Relaxed surfaces of CaIrSn (Pnma)

Miller indices refer to the conventional cell with roughly a = 7.3 Å, b = 4.5 Å, c = 8.0 Å. A slab's termination, or an adsorbate's site, needn't be the most stable one. Unless it was free, the lattice is the bulk crystal's, which may come from another functional.

A (101) slab with CO added as an adsorbate (CCa16Ir16OSn16), relaxed in RPBE with the first 24 atoms held:
50
Lattice="9.1292 0 0 0 10.9703 0 0 0 24.1982" pbc="T T F"
Ca 3.423 10.226 6.25
Ca 7.988 10.226 6.25
Ca 1.141 5.036 6.533
Ca 5.706 5.036 6.533
Ir 1.141 8.062 6.595
Ir 5.706 8.062 6.595
Sn 3.423 2.543 6.788
Sn 7.988 2.543 6.788
Ir 1.141 1.244 7.462
Ir 5.706 1.244 7.462
Sn 3.423 7.206 7.632
Sn 7.988 7.206 7.632
Ir 3.423 4.662 8.577
Ir 7.988 4.662 8.577
Sn 1.141 9.761 8.644
Sn 5.706 9.761 8.644
Sn 1.141 3.301 9.345
Sn 5.706 3.301 9.345
Ca 3.423 0.984 9.735
Ca 7.988 0.984 9.735
Ir 3.423 8.88 9.901
Ir 7.988 8.88 9.901
Ca 1.141 6.665 9.984
Ca 5.706 6.665 9.984
Ca 3.423 4.29 11.745
Ca 7.988 4.318 11.693
Ir 1.13 2.101 11.788
Ir 5.717 2.101 11.788
Ca 1.12 9.999 11.952
Ca 5.726 9.999 11.952
Sn 3.424 7.68 12.355
Sn 7.988 7.668 12.358
Sn 3.423 1.191 12.991
Sn 7.988 1.264 13.08
Ir 1.137 6.331 13.133
Ir 5.71 6.33 13.134
Sn 1.092 3.782 14.061
Sn 5.755 3.782 14.061
Ir 3.423 9.752 14.238
Ir 7.988 9.754 14.209
Sn 1.138 8.473 14.899
Sn 5.709 8.473 14.899
Ir 3.423 2.944 14.967
Ca 3.423 5.946 15.156
Ca 7.988 5.963 15.203
Ir 7.988 2.924 15.366
Ca 1.163 0.799 15.478
Ca 5.684 0.799 15.477
C 7.987 3.112 17.202
O 7.988 3.234 18.381
